Relaxed structures: amorphous B64N36 at 2.795 g/cm³

A learned potential made each cell by melting and quenching, and DFT then relaxed it at 0 K.

A cell of the glass, at a fixed density (B64N36), relaxed in r2SCAN+rVV10:
100
Lattice="8.9237 0 0 0 8.9237 0 0 0 8.9237" pbc="T T T"
B 8.518 1.833 0.061
B 3.531 6.867 0.062
N 4.77 7.709 0.246
B 7.021 2.917 0.331
B 1.592 3.059 0.272
B 5.043 4.975 0.348
B 0.513 0.448 0.427
N 3.705 5.421 0.499
N 7.368 7.043 0.616
B 6.995 1.156 0.699
B 8.567 7.756 0.705
B 0.745 4.867 0.837
N 2.322 7.498 0.783
B 2.076 0.073 1.028
B 3.802 2.35 1.041
B 7.775 4.327 1.012
B 0.079 3.158 1.132
N 2.66 3.286 1.18
N 3.181 0.966 1.502
B 5.934 3.886 1.454
B 2.82 4.707 1.516
B 5.076 7.286 1.634
B 6.761 6.743 1.929
B 0.389 8.514 1.934
N 4.985 2.768 2.035
B 1.484 7.235 2.043
B 5.571 5.527 2.115
N 6.75 0.726 2.28
B 7.078 4.969 2.348
B 1.485 5.492 2.468
B 4.043 0.242 2.554
N 4.177 7.713 2.642
B 5.394 1.397 2.69
N 8.844 2.382 2.73
B 2.578 1.087 2.873
B 6.515 8.139 2.966
B 1.433 8.651 3.133
B 7.628 1.573 3.182
B 2.979 5.129 3.334
B 4.606 5.292 3.405
B 1.031 1.433 3.471
B 4.793 2.827 3.464
N 0.667 4.806 3.552
B 8.731 3.548 3.703
N 7.408 4.4 3.757
B 3.741 6.83 3.841
B 1.99 7.054 3.803
B 4.009 1.326 3.895
B 8.36 5.495 3.866
B 2.609 2.382 4.103
N 4.978 4.034 4.285
N 2.675 3.939 4.435
N 6.047 7.93 4.359
B 5.279 6.64 4.547
B 6.931 1.842 4.744
N 8.326 6.556 4.749
B 6.355 4.292 4.81
B 0.644 7.293 4.863
B 1.346 4.402 4.998
B 1.188 1.942 5.098
N 0.32 3.201 5.185
B 3.49 1.406 5.432
B 3.908 3.921 5.399
N 6.777 3.096 5.634
N 6.12 5.696 5.553
B 5.747 8.632 5.569
N 6.46 0.941 5.822
B 7.364 6.457 5.783
N 0.517 8.249 5.945
B 1.445 0.402 5.986
N 2.837 0.254 6.117
N 4.16 2.539 6.215
N 1.49 5.261 6.202
B 8.174 3.261 6.315
N 3.959 5.026 6.428
B 5.718 2.3 6.46
B 2.77 5.728 6.691
B 3.512 8.063 6.685
N 4.974 8.127 6.727
B 5.285 5.45 6.759
B 0.976 1.851 6.988
N 7.577 7.029 7.067
B 8.697 7.893 7.095
B 7.099 1.146 7.178
N 8.272 4.394 7.186
N 8.428 1.854 7.345
B 0.578 5.104 7.297
N 2.816 7.003 7.498
B 3.433 2.498 7.552
N 1.949 2.553 7.787
N 5.926 5.404 8.094
B 5.391 8.404 8.131
B 5.78 2.144 8.232
B 7.339 4.371 8.314
B 6.986 6.486 8.293
N 6.428 0.516 8.365
N 0.39 8.123 8.386
B 1.549 7.058 8.483
N 4.349 2.285 8.584
N 0.968 5.659 8.571

A cell of the glass, at a fixed density (B64N36), relaxed in r2SCAN+rVV10:
100
Lattice="8.9237 0 0 0 8.9237 0 0 0 8.9237" pbc="T T T"
B 6.548 4.546 0.019
N 0.219 8.865 0.025
N 3.915 6.234 0.137
B 0.18 7.115 0.196
N 8.086 4.223 0.298
B 8.294 2.747 0.511
B 1.876 3.053 0.541
B 3.956 4.44 0.516
B 4.355 1.664 0.639
N 2.872 1.854 0.565
N 1.55 6.732 0.669
N 5.938 8.171 0.832
B 6.545 6.77 0.915
N 2.685 4.127 1.195
B 2.499 0.566 1.311
B 0.656 0.771 1.298
N 0.532 2.35 1.297
N 8.086 6.597 1.276
B 5.553 4.473 1.436
B 8.6 5.165 1.409
B 4.332 5.96 1.54
N 4.891 1.206 1.934
N 5.74 6.006 1.945
B 5.955 0.039 1.975
B 1.956 6.905 2.021
B 3.762 0.213 2.355
B 2.547 4.737 2.455
N 3.196 6.157 2.548
N 5.672 3.556 2.636
B 8.339 7.244 2.603
B 8.799 8.871 2.644
B 1.538 0.346 2.703
B 0.523 2.881 2.776
B 0.514 4.641 2.817
B 5.324 2.239 2.918
B 7.202 8.53 3.034
B 1.034 7.691 3.131
B 6.235 5.927 3.407
N 4.229 8.326 3.423
B 1.788 3.882 3.606
B 1.468 1.758 3.712
B 6.631 4.256 3.673
N 7.322 7.03 3.668
B 8.217 3.773 3.757
B 3.806 6.881 3.828
B 7.904 0.658 4.176
N 5.503 1.561 4.171
B 8.649 2.125 4.15
B 5.129 0.142 4.312
B 3.261 3.683 4.386
N 5.004 6.068 4.36
B 1.356 6.943 4.506
B 0.49 4.831 4.602
B 4.724 4.571 4.679
B 2.653 2.194 4.94
N 2.755 6.913 5.009
B 7.876 6.991 5.11
N 5.961 3.862 5.194
B 5.968 2.349 5.273
N 0.353 6.265 5.32
B 0.948 1.936 5.389
B 8.854 3.416 5.426
B 1.687 3.708 5.414
N 8.048 8.732 5.432
N 5.479 8.395 5.563
B 5.512 6.737 5.673
B 0.424 0.389 5.913
B 2.701 8.197 5.904
N 6.902 6.362 6.076
B 6.713 0.193 6.248
B 4.165 8.874 6.236
B 3.535 1.82 6.329
B 3.178 6.248 6.325
N 6.478 1.671 6.375
B 6.751 4.267 6.447
N 8.16 3.906 6.646
N 1.335 8.32 6.571
N 4.541 6.243 6.695
B 0.806 6.643 6.794
B 2.223 3.609 6.994
N 3.616 3.062 7.102
N 2.159 6.143 7.271
B 7.282 6.78 7.469
B 4.123 0.662 7.631
N 6.936 8.524 7.629
B 6.374 2.222 7.749
N 6 3.744 7.733
N 8.706 6.609 7.8
B 1.365 0.101 7.94
B 8.9 4.023 7.863
B 4.487 3.727 7.974
N 1.323 3.536 8.094
B 4.926 6.213 8.051
B 7.9 0.465 8.415
N 5.213 1.333 8.432
B 2.718 0.738 8.455
N 6.343 6.101 8.49
B 5.796 8.864 8.525
N 7.561 1.837 8.642
B 2.515 6.341 8.642

A cell of the glass, at a fixed density (B64N36), relaxed in r2SCAN+rVV10:
100
Lattice="8.9237 0 0 0 8.9237 0 0 0 8.9237" pbc="T T T"
B 6.248 5.834 0.027
N 6.548 2.088 0.1
B 1.916 6.016 0.093
B 0.375 0.296 0.259
B 4.284 1.8 0.277
B 7.863 2.53 0.364
N 7.056 7.141 0.449
B 2.64 1.385 0.628
B 1.548 3.629 0.601
B 8.729 3.927 0.594
B 4.534 4.124 0.602
N 2.61 7.364 0.582
B 8.509 6.653 0.874
N 8.648 1.431 1.025
B 4.076 7.059 0.951
N 5.949 4.821 1.266
N 1.999 4.912 1.26
N 4.979 8.289 1.315
B 5.808 2.039 1.356
B 4.501 0.714 1.572
N 2.048 2.277 1.601
N 8.466 5.216 1.576
B 3.459 4.746 1.728
B 6.227 7.626 1.655
B 0.583 2.527 1.756
B 7.296 4.389 1.839
B 0.308 7.98 1.795
B 2.038 7.966 1.935
B 8.321 0.514 2.15
N 4.004 6.129 2.249
B 0.861 5.239 2.431
B 5.431 5.738 2.716
B 2.94 2.338 2.785
N 3.832 1.055 2.946
B 6.57 2.231 2.949
N 3.733 3.618 2.855
B 1.123 6.855 2.941
N 6.412 6.863 2.882
N 7.374 0.929 3.124
N 7.435 3.581 3.127
B 8.9 3.183 3.214
B 3.043 6.917 3.225
B 2.865 8.812 3.166
B 8.793 7.895 3.636
B 7.556 6.772 3.767
B 4.781 3.578 3.872
B 2.75 3.598 4.012
B 1.12 4.409 4.027
B 4.735 1.102 4.091
N 5.526 4.851 4.064
N 5.57 2.29 4.21
B 7.809 0.23 4.317
B 7.042 4.473 4.432
B 3.534 7.979 4.533
B 1.852 2.192 4.591
N 0.506 2.975 4.61
N 7.863 5.708 4.71
B 2.083 0.343 4.867
B 3.31 6.309 4.936
B 2.347 4.891 5.047
B 0.938 8.076 4.955
N 4.737 0.023 5.08
B 4.713 5.467 5.227
B 0.264 5.638 5.531
N 7.269 0.778 5.633
B 6.398 2.264 5.571
B 3.021 3.25 5.618
N 7.136 3.58 5.758
B 3.426 0.171 6.038
B 8.707 3.251 6.043
B 2.508 1.588 6.104
N 0.915 7.006 6.056
B 5.857 0.251 6.158
B 2.557 6.716 6.446
N 5.06 5.014 6.525
N 5.448 1.774 6.653
B 4.031 2.382 6.67
N 0.362 4.553 6.675
B 8.269 0.864 6.821
B 6.438 4.581 6.77
N 0.039 2.055 6.996
B 1.894 4.349 7.009
N 3.392 8.02 7.145
N 5.962 8.175 7.271
B 1.517 1.9 7.477
N 2.641 5.588 7.573
B 0.704 7.47 7.566
B 4.729 7.558 7.663
B 4.157 5.216 7.756
N 7.087 5.154 7.865
N 8.416 8.685 7.869
B 8.599 4.972 8.012
B 5.521 1.755 8.123
N 2.096 3.267 8.129
B 7.115 8.003 8.134
B 3.685 3.172 8.204
B 2.201 8.212 8.2
N 0.424 6.289 8.536
N 1.753 0.717 8.599
N 4.802 6.374 8.595

A cell of the glass, at a fixed density (B64N36), relaxed in r2SCAN+rVV10:
100
Lattice="8.9237 0 0 0 8.9237 0 0 0 8.9237" pbc="T T T"
B 0.128 0.168 0.136
N 2.09 3.217 0.51
B 6.318 8.762 0.459
N 1.931 5.72 0.623
B 7.312 7.192 0.648
B 5.698 2.302 0.705
B 0.568 5.099 0.8
N 1.192 8.111 0.809
N 3.3 0.774 0.917
N 0.234 1.51 0.876
B 6.976 3.435 0.862
B 2.597 8.446 1.138
N 6.494 1.085 1.332
B 3.032 2.198 1.374
B 7.764 1.903 1.586
N 4.491 2.729 1.642
B 4.422 4.271 1.593
B 5.41 7.917 1.804
N 8.129 7.119 1.893
B 2.625 6.044 2.039
B 3.71 7.365 1.957
B 4.062 0.045 2.109
B 1.842 3.725 2.051
N 0.412 4.464 2.14
B 0.595 7.704 2.198
B 0.746 1.508 2.417
B 8.089 3.532 2.386
N 3.088 4.625 2.444
B 5.709 0.635 2.636
N 2.058 2.347 2.646
B 5.83 4.983 2.558
B 4.837 2.089 2.941
N 1.463 6.627 2.941
B 5.633 6.607 2.938
N 8.437 2.172 3.005
N 6.915 4.103 3.039
N 0.838 0.125 3.052
B 7.384 6.859 3.121
B 0.583 5.482 3.421
B 6.121 8.097 3.515
B 3.484 8.247 3.639
B 3.644 4.347 3.915
N 4.166 2.757 4.022
B 1.948 0.001 4.141
B 2.659 2.49 4.075
N 8.237 6.201 4.181
B 2.118 7.139 4.234
B 4.731 7.217 4.309
B 6.473 4.041 4.447
B 4.943 5.392 4.364
B 0.184 0.024 4.476
B 8.52 1.808 4.51
B 4.899 8.8 4.652
N 2.383 3.867 4.807
B 1.306 4.915 4.793
N 2.339 1.298 4.953
B 8.373 7.555 5.024
B 7.829 5.152 5.162
N 6.244 2.832 5.254
N 2.044 6.218 5.296
B 0.951 1.566 5.39
B 4.828 2.491 5.388
B 6.199 5.212 5.718
N 4.718 0.921 5.758
B 7.277 1.982 5.799
N 0.085 4.431 5.835
B 5.055 6.574 5.816
B 8.851 2.819 5.911
B 3.284 0.975 6.065
B 2.831 3.889 6.2
N 7.829 7.484 6.325
N 4.008 3.242 6.504
N 6.989 0.917 6.749
B 2.55 6.268 6.688
B 6.688 6.611 6.666
N 4.109 6.359 6.966
B 5.627 0.855 7.123
B 0.555 1.966 7.217
B 0.617 4.709 7.21
B 7.888 8.728 7.203
N 2.126 4.721 7.252
B 1.704 8.701 7.35
N 2.909 0.593 7.354
B 6.415 4.895 7.384
N 0.41 0.431 7.493
N 1.824 7.273 7.547
B 5.188 7.262 7.691
B 4.506 3.282 7.84
B 4.851 5.491 8.019
N 5.2 8.679 8.181
N 5.001 1.994 8.26
B 4.005 0.719 8.42
B 6.383 6.214 8.404
N 8.861 4.836 8.471
B 7.417 4.515 8.589
B 2.608 4.519 8.714
B 0.986 2.428 8.8
N 4.121 4.473 8.848
N 7.708 8.401 8.757
B 1.623 6.973 8.867
